Relaxed structures: R-3m Ba3V2O8(01-12) on I-42d CuGaSe2(110)

2 cells of Ba3V2O8(01-12) on 2 of CuGaSe2(110), with [01-1-1] along [1-10]; the film is strained by +1.0% and −4.0% in the plane and +1.2% along its normal. The learned potential PET-MAD placed the film on the substrate, for up to three pairs of terminations. DFT then relaxed up to 6 Å on each side of the interface, with the rest of the substrate held and the rest of the film rigid, and the same atoms of each slab alone.

The interface (24 Ba, 24 Cu, 24 Ga, 64 O, 48 Se and 16 V atoms), relaxed in r2SCAN+rVV10:
200
Lattice="4.6083 6.4309 0 -8.9742 6.4309 0 0 0 56" pbc="T T F"
Se -3.401 2.473 7.111
Se -5.584 8.904 7.111
Se -7.938 5.701 7.453
Se -1.146 5.7 7.453
Ga -5.898 6.819 8.031
Ga 0.893 6.819 8.031
Cu -1.494 3.41 8.057
Cu -3.676 9.841 8.057
Cu -6.474 9.459 9.253
Cu 0.317 9.459 9.253
Se 0.098 2.423 9.466
Se -4.485 5.522 9.461
Se 2.306 5.522 9.461
Ga -2.25 6.434 9.45
Ga 4.541 6.435 9.45
Se -2.085 8.853 9.466
Ga -1.067 3.226 11.421
Se -7.863 5.647 11.441
Se -1.071 5.647 11.441
Cu -5.586 6.423 11.406
Cu 1.205 6.423 11.406
Se -5.537 8.832 11.397
Se 1.254 8.832 11.397
Ga -3.25 9.657 11.421
Cu 0 0 13.4
Se 0.021 2.399 13.415
Ga -4.487 3.215 13.4
Ga 2.304 3.215 13.4
Se -4.448 5.639 13.384
Se 2.343 5.639 13.384
Cu -2.183 6.431 13.4
Se -2.161 8.83 13.415
Se -3.356 2.424 15.393
Cu -1.091 3.215 15.378
Se -1.07 5.615 15.362
Ga -5.579 6.431 15.378
Ga 1.213 6.431 15.378
Se -5.539 8.855 15.393
Cu -3.274 9.646 15.378
Se -3.253 12.045 15.362
Se 0.039 2.424 17.34
Se -2.144 8.855 17.34
Ga 0 0 17.355
Cu -4.487 3.215 17.355
Cu 2.304 3.215 17.355
Se -4.466 5.615 17.371
Se 2.326 5.615 17.371
Ga -2.183 6.431 17.355
Ga -1.091 3.215 19.333
Se -7.843 5.639 19.349
Se -1.052 5.639 19.349
Cu -5.579 6.431 19.333
Cu 1.213 6.431 19.333
Se -5.557 8.83 19.318
Se 1.234 8.83 19.318
Ga -3.274 9.646 19.333
Cu 0 0 21.311
Se 0.021 2.399 21.326
Ga -4.487 3.215 21.311
Ga 2.304 3.215 21.311
Se -4.448 5.639 21.296
Se 2.343 5.639 21.296
Cu -2.183 6.431 21.311
Se -2.161 8.83 21.326
Se -3.356 2.424 23.304
Cu -1.091 3.215 23.289
Se -1.07 5.615 23.274
Ga -5.579 6.431 23.289
Ga 1.213 6.431 23.289
Se -5.539 8.855 23.304
Cu -3.274 9.646 23.289
Se -3.253 12.045 23.274
Se 0.069 2.408 25.207
Se -4.422 5.574 25.23
Se -2.13 8.88 25.236
Se 2.305 5.627 25.296
Ga 4.593 6.41 25.282
Ga -2.164 6.462 25.263
Cu 0.147 9.601 25.318
Cu -6.649 9.666 25.28
Ga -1.152 3.214 27.117
Cu -5.634 6.417 27.052
Se -1.004 5.632 27.241
Se -5.481 8.8 27.206
Se -7.866 5.67 27.302
Se 1.219 8.801 27.323
Ga -3.197 9.683 27.258
Cu 1.305 6.387 27.36
Cu -2.504 6.381 28.887
Ga 2.241 3.281 29.035
Se -0.056 2.457 29.088
Se -4.788 5.714 29.141
Se -1.995 8.796 29.174
Ga -4.385 3.42 29.298
Se 2.506 5.638 29.277
Cu -8.85 6.484 29.4
O -6.461 8.9 30.752
O -2.232 5.703 30.941
O -3.683 3.246 31.07
Ba 0.224 4.89 31.259
O -8.189 6.641 31.338
Ba -4.056 7.861 31.34
V -3.022 4.628 31.977
V -7.384 8 31.962
O 0.504 2.549 32.84
O 2.255 5.114 32.937
O -4.115 5.53 32.93
Ba 2.705 7.744 32.875
O -4.404 9.914 32.923
Ba -2.069 11.149 32.946
O 0.187 6.818 32.961
O -2.141 8.454 32.99
O -1.848 4.042 33.053
O -6.261 7.407 33.095
V -5.419 10.92 33.822
V -0.881 7.757 33.89
O -4.474 12.232 34.392
O -0.012 8.971 34.687
Ba 0.299 4.65 34.878
Ba -4.184 7.87 34.906
O -1.619 6.702 35.041
O -6.091 9.958 35.085
O -1.328 2.332 35.394
O -5.851 5.588 35.412
Ba -3.229 4.459 35.605
Ba -7.719 7.678 35.627
O 1.681 6.51 36.068
O -2.85 9.764 36.052
V 2.582 7.818 36.669
V -1.906 11.034 36.669
O 1.064 3.406 37.361
O -1.152 4.966 37.376
O -3.423 6.622 37.361
O -5.639 8.181 37.376
Ba -0.91 7.695 37.523
Ba -5.397 10.91 37.523
O -0.786 0.779 37.665
O -3.006 2.33 37.688
O -5.273 3.995 37.665
O -7.493 5.545 37.688
V 0.087 4.356 38.375
V -4.4 7.571 38.375
O 1.021 5.613 39.054
O -3.466 8.829 39.054
Ba -3.192 4.509 39.404
Ba -7.679 7.724 39.404
O -0.629 3.383 39.603
O -5.117 6.599 39.603
O -0.189 8.669 40.003
O -4.676 11.884 40.003
Ba 2.375 7.54 40.203
Ba -2.112 10.755 40.203
O -1.831 6.432 40.552
O -6.318 9.647 40.552
V -0.904 7.693 41.232
V -5.391 10.909 41.232
O -0.15 1.625 41.939
O -2.421 3.281 41.924
O -4.638 4.84 41.939
O -6.908 6.497 41.924
Ba 0.092 4.354 42.086
Ba -4.395 7.57 42.086
O 0.337 7.085 42.228
O -4.15 10.3 42.228
O 2.604 5.42 42.251
O -1.883 8.635 42.251
V -3.398 4.231 42.938
V -7.885 7.446 42.938
O -2.491 5.508 43.586
O -6.978 8.724 43.586
Ba 2.406 7.581 43.999
Ba -2.081 10.797 43.999
O -4.086 3.25 44.179
O -8.573 6.465 44.179
O 0.766 5.301 44.592
O -3.721 8.517 44.592
Ba -1.121 7.402 44.741
Ba -5.608 10.618 44.741
O -0.832 3.073 45.13
O -5.319 6.289 45.13
V 0.073 4.333 45.841
V -4.414 7.548 45.841
Ba -3.411 4.206 46.561
O 3.196 6.269 46.586
Ba -7.898 7.421 46.561
O 0.907 7.92 46.597
O -1.291 9.484 46.586
O -3.58 11.135 46.597
O 1.362 3.683 46.745
O -0.954 5.343 46.748
O -3.126 6.899 46.745
O -5.441 8.559 46.748
V 2.219 7.318 47.562
V -2.268 10.534 47.562
O -1.448 2.184 48.023
O -5.935 5.399 48.023
Ba -1.097 7.427 48.324
Ba -5.584 10.642 48.324
O 1.57 6.42 48.857
O -2.917 9.635 48.857

The strained slab of R-3m Ba3V2O8(01-12) alone (24 Ba, 64 O and 16 V atoms), relaxed in r2SCAN+rVV10:
104
Lattice="4.6083 6.4309 0 -8.9742 6.4309 0 0 0 32" pbc="T T F"
O -2.235 5.548 6.943
O -6.726 8.765 6.944
Ba 0.35 4.608 7.454
Ba -4.138 7.822 7.455
O -3.616 3.213 7.72
O -8.112 6.434 7.725
V -2.94 4.664 8.214
V -7.429 7.882 8.216
O 0.411 2.477 9.05
O -4.079 5.688 9.043
O 2.319 5.171 9.067
O 0.115 6.681 9.06
O -2.168 8.386 9.065
O -4.373 9.896 9.06
O -1.698 4.22 9.33
O -6.184 7.434 9.329
Ba 2.518 7.899 9.264
Ba -1.972 11.115 9.265
V -0.887 7.709 9.969
V -5.375 10.924 9.97
O 0.073 8.937 10.668
O -4.414 12.151 10.669
Ba 0.329 4.658 11.068
Ba -4.157 7.873 11.068
O -1.593 6.755 11.221
O -6.08 9.969 11.222
O -1.301 2.382 11.64
O -5.788 5.598 11.64
Ba -3.202 4.476 11.792
Ba -7.69 7.691 11.793
O 1.705 6.552 12.212
O -2.782 9.767 12.212
V 2.607 7.827 12.872
V -1.88 11.042 12.872
O 1.09 3.415 13.564
O -1.127 4.974 13.579
O -3.397 6.63 13.564
O -5.614 8.189 13.579
Ba -0.885 7.703 13.726
Ba -5.372 10.918 13.726
O -0.761 0.787 13.868
O -2.98 2.338 13.891
O -5.248 4.003 13.868
O -7.467 5.553 13.891
V 0.112 4.364 14.578
V -4.375 7.58 14.578
O 1.046 5.621 15.257
O -3.441 8.837 15.257
Ba -3.166 4.517 15.608
Ba -7.653 7.732 15.608
O -0.604 3.391 15.807
O -5.091 6.607 15.807
O -0.164 8.677 16.206
O -4.651 11.892 16.206
Ba 2.4 7.548 16.406
Ba -2.087 10.764 16.406
O -1.806 6.44 16.755
O -6.293 9.655 16.755
V -0.878 7.701 17.435
V -5.365 10.917 17.435
O -0.125 1.633 18.142
O -2.395 3.29 18.127
O -4.612 4.849 18.142
O -6.883 6.505 18.127
Ba 0.117 4.362 18.289
Ba -4.37 7.578 18.289
O 0.362 7.093 18.431
O -4.125 10.309 18.431
O 2.63 5.428 18.454
O -1.857 8.643 18.454
V -3.373 4.239 19.141
V -7.86 7.455 19.141
O -2.466 5.517 19.79
O -6.953 8.732 19.79
Ba 2.432 7.589 20.203
Ba -2.055 10.805 20.203
O -4.06 3.258 20.382
O -8.547 6.474 20.382
O 0.791 5.309 20.796
O -3.696 8.525 20.796
Ba -1.096 7.41 20.944
Ba -5.583 10.626 20.944
O -0.806 3.081 21.333
O -5.294 6.297 21.333
V 0.099 4.341 22.044
V -4.388 7.556 22.044
Ba -3.385 4.214 22.764
O 3.222 6.277 22.79
Ba -7.872 7.429 22.764
O 0.933 7.928 22.8
O -1.265 9.492 22.79
O -3.554 11.143 22.8
O 1.387 3.691 22.948
O -3.1 6.907 22.948
O -0.929 5.351 22.951
O -5.416 8.567 22.951
V 2.244 7.326 23.765
V -2.243 10.542 23.765
O -1.422 2.192 24.227
O -5.909 5.408 24.227
Ba -1.072 7.435 24.527
Ba -5.559 10.65 24.527
O 1.595 6.428 25.061
O -2.892 9.643 25.061
